Relaxed structures from a DFT study of the reaction N-H* + N-GaMe2* → (N)2GaMe* + CH4 (later ligand exchange; following N-H* + GaMe3 → N-GaMe2* + CH4; the grafted Ga is bonded to one N and one NH2 of the surface) on GaN(10-10), with one NH2 on each top Ga and one H on each top N

They can include metastable forms and reference structures, such as a clean host or a free molecule. Learned potentials proposed many of the starting structures, and made any amorphous part.

A slab (CGa49H37N60), relaxed in r2SCAN+rVV10 with the first 72 atoms held:
147
Lattice="10.8451 0 0 -4.9375 9.0948 0 0 0 30" pbc="T T F"
H 2.153 0.94 6
H 4.947 2.454 6.001
H 7.739 3.969 6
H -0.313 5.485 6.001
H 2.476 7.003 6
H 5.271 8.517 6.001
H 4.32 0.944 6.148
H 7.113 2.458 6.148
H -0.94 3.975 6.149
H 1.854 5.49 6.149
H 4.644 7.007 6.148
H -3.407 8.523 6.148
N 1.445 0.383 6.471
N 4.237 1.899 6.471
N 7.03 3.414 6.471
N -1.023 4.93 6.472
N 1.769 6.446 6.472
N 4.561 7.962 6.471
H 8.385 1.216 7.479
H 0.332 2.733 7.479
H 3.125 4.248 7.479
H 5.918 5.764 7.479
H -2.135 7.279 7.479
H 0.656 8.796 7.479
Ga 1.394 0.711 8.309
Ga 4.186 2.227 8.309
Ga 6.979 3.743 8.309
Ga -1.074 5.258 8.309
Ga 1.718 6.775 8.31
Ga 4.51 8.29 8.309
N 8.537 0.934 8.448
N 0.484 2.45 8.448
N 3.276 3.966 8.448
N 6.068 5.481 8.448
N -1.985 6.997 8.448
N 0.807 8.513 8.448
Ga 6.809 0.778 9.312
N 3.084 0.95 9.274
Ga -1.244 2.294 9.312
N 5.876 2.466 9.274
Ga 1.548 3.81 9.312
N 8.668 3.982 9.274
Ga 4.341 5.326 9.312
N 0.615 5.498 9.275
Ga -3.712 6.841 9.312
N 3.407 7.013 9.274
Ga -0.92 8.357 9.312
N 6.199 8.529 9.274
N 7.122 0.198 11.127
Ga 2.79 1.514 11.105
N -0.93 1.714 11.127
Ga 5.582 3.03 11.106
N 1.862 3.23 11.127
Ga 8.374 4.546 11.106
N 4.654 4.745 11.127
Ga 0.321 6.062 11.106
N -3.399 6.261 11.127
Ga 3.113 7.577 11.106
N -0.607 7.777 11.128
Ga 5.905 9.093 11.105
Ga 5.421 0.001 12.048
N 1.697 0.198 12.031
Ga 8.213 1.517 12.047
N 4.489 1.714 12.031
Ga 0.16 3.033 12.048
N 7.282 3.229 12.032
Ga 2.952 4.549 12.048
N -0.771 4.745 12.031
Ga 5.745 6.064 12.048
N 2.021 6.261 12.031
Ga -2.309 7.58 12.048
N 4.813 7.777 12.031
Ga 1.402 0.76 13.874
N 8.518 0.955 13.875
Ga 4.181 2.273 13.865
N 0.465 2.468 13.873
Ga 6.977 3.789 13.862
N 3.254 3.986 13.872
Ga -1.075 5.308 13.861
N 6.05 5.502 13.875
Ga 1.716 6.821 13.863
N -2.003 7.022 13.879
Ga 4.511 8.339 13.862
N 0.786 8.533 13.877
Ga 6.818 0.754 14.796
N 3.101 0.964 14.817
Ga 9.611 2.271 14.796
N 5.884 2.465 14.78
Ga 1.555 3.783 14.796
N 8.68 3.985 14.777
Ga 4.347 5.305 14.789
N 0.624 5.501 14.784
Ga 7.141 6.82 14.798
N 3.419 7.02 14.78
Ga -0.914 8.343 14.803
N -4.633 8.533 14.786
Ga -0.003 0.012 16.606
N 7.124 0.203 16.624
N -0.927 1.708 16.621
Ga 5.568 3.034 16.594
N 1.859 3.223 16.619
Ga 8.365 4.564 16.592
N 4.642 4.736 16.609
Ga 0.308 6.09 16.598
N -3.4 6.263 16.627
Ga 3.107 7.599 16.598
N -0.612 7.792 16.633
Ga 2.819 1.544 16.659
N 1.714 0.176 17.497
N 7.302 3.193 17.462
N -0.759 4.721 17.47
N 2.032 6.243 17.468
N 4.834 7.735 17.484
Ga 8.242 1.486 17.581
N 4.524 1.723 17.624
Ga 0.18 2.997 17.584
Ga 2.94 4.539 17.561
Ga 5.761 6.008 17.577
Ga -2.291 7.555 17.59
Ga 0.509 9.077 17.597
H 1.484 0.53 18.434
H 7.093 3.584 18.389
H -0.968 5.044 18.418
H 1.796 6.612 18.399
H 4.612 8.079 18.424
N 8.592 0.84 19.322
N 0.504 2.393 19.342
N 3.201 3.873 19.292
N 6.151 5.275 19.276
N 0.937 8.311 19.277
Ga 4.463 2.562 19.36
N -1.98 6.94 19.35
H 9.556 1.03 19.586
H 1.375 2.836 19.644
H 7.032 5.641 19.635
H -1.002 7.042 19.607
H 1.86 8.622 19.577
H 8.013 1.246 20.049
H -0.209 2.698 19.997
H 5.44 5.43 19.981
H 0.296 8.554 20.022
H 3.165 4.515 20.074
H -2.515 7.429 20.061
H 6.463 2.673 20.858
C 5.491 2.189 20.972
H 5.644 1.138 21.204
H 4.981 2.671 21.809

A slab (CGa49H37N60), relaxed in r2SCAN+rVV10 with the first 72 atoms held:
147
Lattice="10.8451 0 0 -4.9375 9.0948 0 0 0 30" pbc="T T F"
H 2.153 0.94 6
H 4.947 2.454 6.001
H 7.739 3.969 6
H -0.313 5.485 6.001
H 2.476 7.003 6
H 5.271 8.517 6.001
H 4.32 0.944 6.148
H 7.113 2.458 6.148
H -0.94 3.975 6.149
H 1.854 5.49 6.149
H 4.644 7.007 6.148
H -3.407 8.523 6.148
N 1.445 0.383 6.471
N 4.237 1.899 6.471
N 7.03 3.414 6.471
N -1.023 4.93 6.472
N 1.769 6.446 6.472
N 4.561 7.962 6.471
H 8.385 1.216 7.479
H 0.332 2.733 7.479
H 3.125 4.248 7.479
H 5.918 5.764 7.479
H -2.135 7.279 7.479
H 0.656 8.796 7.479
Ga 1.394 0.711 8.309
Ga 4.186 2.227 8.309
Ga 6.979 3.743 8.309
Ga -1.074 5.258 8.309
Ga 1.718 6.775 8.31
Ga 4.51 8.29 8.309
N 8.537 0.934 8.448
N 0.484 2.45 8.448
N 3.276 3.966 8.448
N 6.068 5.481 8.448
N -1.985 6.997 8.448
N 0.807 8.513 8.448
Ga 6.809 0.778 9.312
N 3.084 0.95 9.274
Ga -1.244 2.294 9.312
N 5.876 2.466 9.274
Ga 1.548 3.81 9.312
N 8.668 3.982 9.274
Ga 4.341 5.326 9.312
N 0.615 5.498 9.275
Ga -3.712 6.841 9.312
N 3.407 7.013 9.274
Ga -0.92 8.357 9.312
N 6.199 8.529 9.274
N 7.122 0.198 11.127
Ga 2.79 1.514 11.105
N -0.93 1.714 11.127
Ga 5.582 3.03 11.106
N 1.862 3.23 11.127
Ga 8.374 4.546 11.106
N 4.654 4.745 11.127
Ga 0.321 6.062 11.106
N -3.399 6.261 11.127
Ga 3.113 7.577 11.106
N -0.607 7.777 11.128
Ga 5.905 9.093 11.105
Ga 5.421 0.001 12.048
N 1.697 0.198 12.031
Ga 8.213 1.517 12.047
N 4.489 1.714 12.031
Ga 0.16 3.033 12.048
N 7.282 3.229 12.032
Ga 2.952 4.549 12.048
N -0.771 4.745 12.031
Ga 5.745 6.064 12.048
N 2.021 6.261 12.031
Ga -2.309 7.58 12.048
N 4.813 7.777 12.031
Ga 1.389 0.761 13.862
N 8.524 0.96 13.879
Ga 4.183 2.261 13.861
N 0.46 2.478 13.89
Ga 6.983 3.794 13.861
N 3.259 3.982 13.875
Ga -1.079 5.296 13.883
N 6.062 5.512 13.865
Ga 1.709 6.817 13.864
N -1.992 7.017 13.871
Ga 4.504 8.341 13.861
N 0.793 8.531 13.876
N 5.9 2.464 14.738
Ga 6.822 0.755 14.802
N 3.081 0.946 14.77
Ga 9.599 2.285 14.812
Ga 1.569 3.783 14.81
N 8.66 3.99 14.832
Ga 4.356 5.313 14.758
N 0.629 5.491 14.803
Ga -3.688 6.83 14.779
N 3.41 7.018 14.783
Ga -0.905 8.34 14.801
N 6.203 8.536 14.786
Ga -0.028 0.052 16.591
N 7.134 0.209 16.635
Ga 2.85 1.519 16.626
Ga 5.546 2.962 16.565
N 4.708 4.758 16.566
Ga 0.32 6.064 16.625
N -3.374 6.277 16.61
Ga 3.084 7.603 16.602
N -0.589 7.759 16.624
N -0.95 1.752 16.657
N 1.898 3.234 16.656
Ga 8.297 4.521 16.681
N 1.692 0.177 17.464
N 4.506 1.677 17.478
Ga 3.069 4.504 17.538
N -0.782 4.713 17.509
Ga 5.767 6.104 17.453
N 2.072 6.186 17.522
N 4.814 7.77 17.462
Ga 5.414 0.029 17.586
Ga 8.186 1.533 17.631
Ga 0.202 3.016 17.585
N 7.165 3.231 17.647
Ga -2.272 7.581 17.554
H 1.509 0.527 18.408
H 1.828 6.58 18.44
H 4.596 8.127 18.4
H -0.943 5.022 18.469
H 3.821 2.797 19.081
N 3.981 3.808 19.177
N 8.704 0.799 19.308
Ga 6.114 3.666 19.272
N 6.234 5.624 19.297
N 0.914 8.346 19.279
N 0.591 2.464 19.361
N -2.054 7.055 19.375
H 9.664 1.066 19.522
H 7.19 5.983 19.479
H -1.061 7 19.595
H 1.858 8.614 19.551
H 1.514 2.767 19.657
H 5.615 6.033 19.99
H -2.418 7.764 20.007
H 0.307 8.672 20.025
H 8.147 1.112 20.094
H -0.053 2.824 20.058
H 3.631 4.114 20.084
H 6.152 1.694 20.913
C 6.406 2.754 20.98
H 7.443 2.847 21.308
H 5.769 3.207 21.744

A slab (CGa49H37N60), relaxed in r2SCAN+rVV10 with the first 72 atoms held:
147
Lattice="10.8451 0 0 -4.9375 9.0948 0 0 0 30" pbc="T T F"
H 2.153 0.94 6
H 4.947 2.454 6.001
H 7.739 3.969 6
H -0.313 5.485 6.001
H 2.476 7.002 6
H 5.27 8.517 6.001
H 4.32 0.944 6.148
H 7.113 2.458 6.148
H -0.94 3.975 6.149
H 1.854 5.49 6.149
H 4.644 7.007 6.148
H -3.407 8.523 6.148
N 1.445 0.383 6.471
N 4.237 1.899 6.471
N 7.03 3.414 6.471
N -1.023 4.93 6.472
N 1.769 6.446 6.472
N 4.561 7.962 6.471
H 8.385 1.216 7.479
H 0.332 2.733 7.479
H 3.125 4.248 7.479
H 5.918 5.764 7.479
H -2.136 7.279 7.479
H 0.656 8.796 7.479
Ga 1.394 0.711 8.309
Ga 4.186 2.227 8.309
Ga 6.978 3.742 8.309
Ga -1.074 5.258 8.31
Ga 1.718 6.775 8.31
Ga 4.51 8.29 8.309
N 8.537 0.934 8.448
N 0.484 2.45 8.448
N 3.276 3.966 8.448
N 6.068 5.481 8.448
N -1.985 6.997 8.448
N 0.807 8.513 8.448
Ga 6.809 0.778 9.312
N 3.084 0.95 9.274
Ga -1.244 2.294 9.312
N 5.876 2.466 9.274
Ga 1.548 3.81 9.312
N 8.668 3.982 9.274
Ga 4.341 5.326 9.312
N 0.615 5.498 9.275
Ga -3.712 6.842 9.312
N 3.407 7.013 9.274
Ga -0.92 8.357 9.312
N 6.199 8.529 9.274
N 7.122 0.198 11.128
Ga 2.79 1.514 11.105
N -0.93 1.714 11.127
Ga 5.582 3.03 11.106
N 1.862 3.23 11.127
Ga 8.374 4.546 11.106
N 4.654 4.746 11.127
Ga 0.321 6.062 11.106
N -3.399 6.261 11.127
Ga 3.113 7.577 11.106
N -0.607 7.777 11.128
Ga 5.905 9.093 11.105
Ga 5.421 0.001 12.048
N 1.697 0.198 12.031
Ga 8.213 1.517 12.047
N 4.49 1.714 12.031
Ga 0.16 3.033 12.048
N 7.282 3.229 12.032
Ga 2.952 4.549 12.048
N -0.771 4.745 12.031
Ga 5.744 6.064 12.048
N 2.021 6.261 12.031
Ga -2.309 7.58 12.048
N 4.813 7.777 12.031
Ga 1.409 0.758 13.886
N 8.516 0.949 13.875
Ga 4.179 2.272 13.862
N 0.462 2.461 13.87
Ga 6.985 3.789 13.855
N 3.243 3.983 13.865
Ga -1.071 5.317 13.857
N 6.049 5.499 13.874
Ga 1.716 6.827 13.862
N -2.011 7.025 13.891
Ga 4.519 8.341 13.864
N 0.777 8.53 13.879
N 5.894 2.456 14.743
Ga 6.816 0.744 14.799
N 3.104 0.976 14.839
Ga 9.611 2.261 14.793
Ga 1.544 3.781 14.785
N -2.151 3.985 14.761
Ga 4.337 5.31 14.766
N 0.627 5.511 14.787
Ga 7.13 6.81 14.818
N 3.42 7.029 14.782
Ga -0.92 8.352 14.818
N -4.627 8.529 14.802
Ga 5.587 3.025 16.545
N 7.103 0.19 16.634
N 9.917 1.679 16.617
N 1.825 3.213 16.612
Ga -2.468 4.566 16.571
N 4.601 4.708 16.564
Ga 0.301 6.125 16.595
Ga 3.121 7.606 16.608
Ga -4.929 9.081 16.632
Ga 2.861 1.571 16.701
N 7.404 6.235 16.658
N -0.631 7.819 16.659
N 7.341 3.18 17.393
N 1.737 0.191 17.517
Ga 2.901 4.547 17.478
N -0.748 4.74 17.459
N 2.028 6.261 17.464
N 4.856 7.692 17.525
Ga 5.408 0.05 17.646
Ga 8.227 1.469 17.57
Ga 0.136 2.999 17.556
Ga 5.71 5.899 17.643
Ga -2.323 7.532 17.592
N 4.559 1.837 17.67
H 7.087 3.588 18.308
H -0.952 5.095 18.4
H 1.854 6.636 18.403
H 1.557 0.497 18.476
H 4.654 8.085 18.452
N 5.736 4.743 19.142
N 8.544 0.81 19.314
Ga 4.751 3.058 19.346
N 2.966 3.888 19.307
N -2.07 6.842 19.339
N 0.808 8.305 19.313
N 0.398 2.486 19.366
H 2.167 3.261 19.49
H 0.083 7.615 19.505
H 7.821 0.146 19.582
H -0.151 1.652 19.572
H -2.824 6.21 19.595
H 8.562 1.524 20.034
H 0.058 3.19 20.015
H 2.965 4.636 19.992
H 6.034 5.078 20.053
H -2.024 7.539 20.074
H 0.792 8.942 20.101
H 6.206 1.74 21.023
C 5.191 2.141 21.023
H 4.491 1.328 21.229
H 5.122 2.859 21.844

A slab (CGa49H37N60), relaxed in r2SCAN+rVV10 with the first 72 atoms held:
147
Lattice="10.8451 0 0 -4.9375 9.0948 0 0 0 30" pbc="T T F"
H 2.153 0.94 6
H 4.947 2.454 6.001
H 7.739 3.969 6
H -0.313 5.485 6.001
H 2.476 7.003 6
H 5.271 8.517 6.001
H 4.32 0.944 6.148
H 7.113 2.458 6.148
H -0.94 3.975 6.149
H 1.854 5.49 6.149
H 4.644 7.007 6.148
H -3.407 8.523 6.148
N 1.445 0.383 6.471
N 4.237 1.899 6.471
N 7.03 3.414 6.471
N -1.023 4.93 6.472
N 1.769 6.446 6.472
N 4.561 7.962 6.471
H 8.385 1.216 7.479
H 0.332 2.733 7.479
H 3.125 4.248 7.479
H 5.918 5.764 7.479
H -2.135 7.279 7.479
H 0.656 8.796 7.479
Ga 1.394 0.711 8.309
Ga 4.186 2.227 8.309
Ga 6.979 3.743 8.309
Ga -1.074 5.258 8.309
Ga 1.718 6.775 8.31
Ga 4.51 8.29 8.309
N 8.537 0.934 8.448
N 0.484 2.45 8.448
N 3.276 3.966 8.448
N 6.068 5.481 8.448
N -1.985 6.997 8.448
N 0.807 8.513 8.448
Ga 6.809 0.778 9.312
N 3.084 0.95 9.274
Ga -1.244 2.294 9.312
N 5.876 2.466 9.274
Ga 1.548 3.81 9.312
N 8.668 3.982 9.274
Ga 4.341 5.326 9.312
N 0.615 5.498 9.275
Ga -3.712 6.841 9.312
N 3.407 7.013 9.274
Ga -0.92 8.357 9.312
N 6.199 8.529 9.274
N 7.122 0.198 11.127
Ga 2.79 1.514 11.105
N -0.93 1.714 11.127
Ga 5.582 3.03 11.106
N 1.862 3.23 11.127
Ga 8.374 4.546 11.106
N 4.654 4.745 11.127
Ga 0.321 6.062 11.106
N -3.399 6.261 11.127
Ga 3.113 7.577 11.106
N -0.607 7.777 11.128
Ga 5.905 9.093 11.105
Ga 5.421 0.001 12.048
N 1.697 0.198 12.031
Ga 8.213 1.517 12.047
N 4.489 1.714 12.031
Ga 0.16 3.033 12.048
N 7.282 3.229 12.032
Ga 2.952 4.549 12.048
N -0.771 4.745 12.031
Ga 5.745 6.064 12.048
N 2.021 6.261 12.031
Ga -2.309 7.58 12.048
N 4.813 7.777 12.031
Ga 1.396 0.759 13.865
N 8.516 0.956 13.877
Ga 4.187 2.275 13.866
N 0.465 2.47 13.875
Ga 6.971 3.785 13.87
N 3.259 3.988 13.874
Ga -1.077 5.305 13.861
N 6.052 5.502 13.874
Ga 1.718 6.822 13.861
N -2.002 7.02 13.876
Ga 4.508 8.339 13.862
N 0.79 8.535 13.876
Ga 6.816 0.761 14.801
N 3.098 0.956 14.791
Ga 9.61 2.272 14.797
N 5.878 2.469 14.808
Ga 1.56 3.787 14.794
N 8.676 3.983 14.781
Ga 4.355 5.303 14.796
N 0.626 5.5 14.777
Ga -3.703 6.822 14.796
N 3.42 7.017 14.782
Ga -0.91 8.339 14.797
N 6.21 8.534 14.782
Ga -0.004 0.013 16.601
N 7.126 0.211 16.627
Ga 2.801 1.525 16.615
N -0.925 1.713 16.626
Ga 5.548 3.023 16.644
N 1.875 3.227 16.62
Ga 8.352 4.561 16.595
N 4.66 4.741 16.619
Ga 0.312 6.088 16.59
N -3.401 6.264 16.622
Ga 3.103 7.603 16.597
N -0.605 7.787 16.623
N 1.717 0.161 17.477
N 7.29 3.201 17.491
N -0.757 4.714 17.451
N 2.033 6.238 17.468
N 4.828 7.75 17.474
Ga 8.241 1.495 17.587
N 4.484 1.686 17.611
Ga 0.191 3.001 17.568
Ga 2.968 4.55 17.565
Ga 5.765 6.026 17.584
Ga -2.281 7.535 17.589
Ga 0.509 9.063 17.595
H 1.507 0.491 18.426
H 7.122 3.601 18.423
H -0.933 5.05 18.4
H 1.799 6.625 18.394
H 4.615 8.069 18.423
N 8.568 0.879 19.344
N 0.531 2.44 19.34
N 3.373 3.925 19.284
N 6.136 5.427 19.334
N 0.984 8.322 19.267
Ga 3.981 2.214 19.385
N -1.98 7.089 19.386
H 9.546 0.967 19.604
H -0.999 6.995 19.624
H 1.905 8.656 19.551
H 1.319 2.968 19.705
H 5.29 4.992 19.697
H -2.465 6.258 19.703
H -0.244 2.61 19.972
H 6.371 6.183 19.971
H 0.351 8.508 20.033
H 8.039 1.362 20.063
H 2.995 4.374 20.108
H 3.462 0.198 20.829
C 3.909 1.176 21.023
H 4.895 1.041 21.469
H 3.277 1.716 21.73
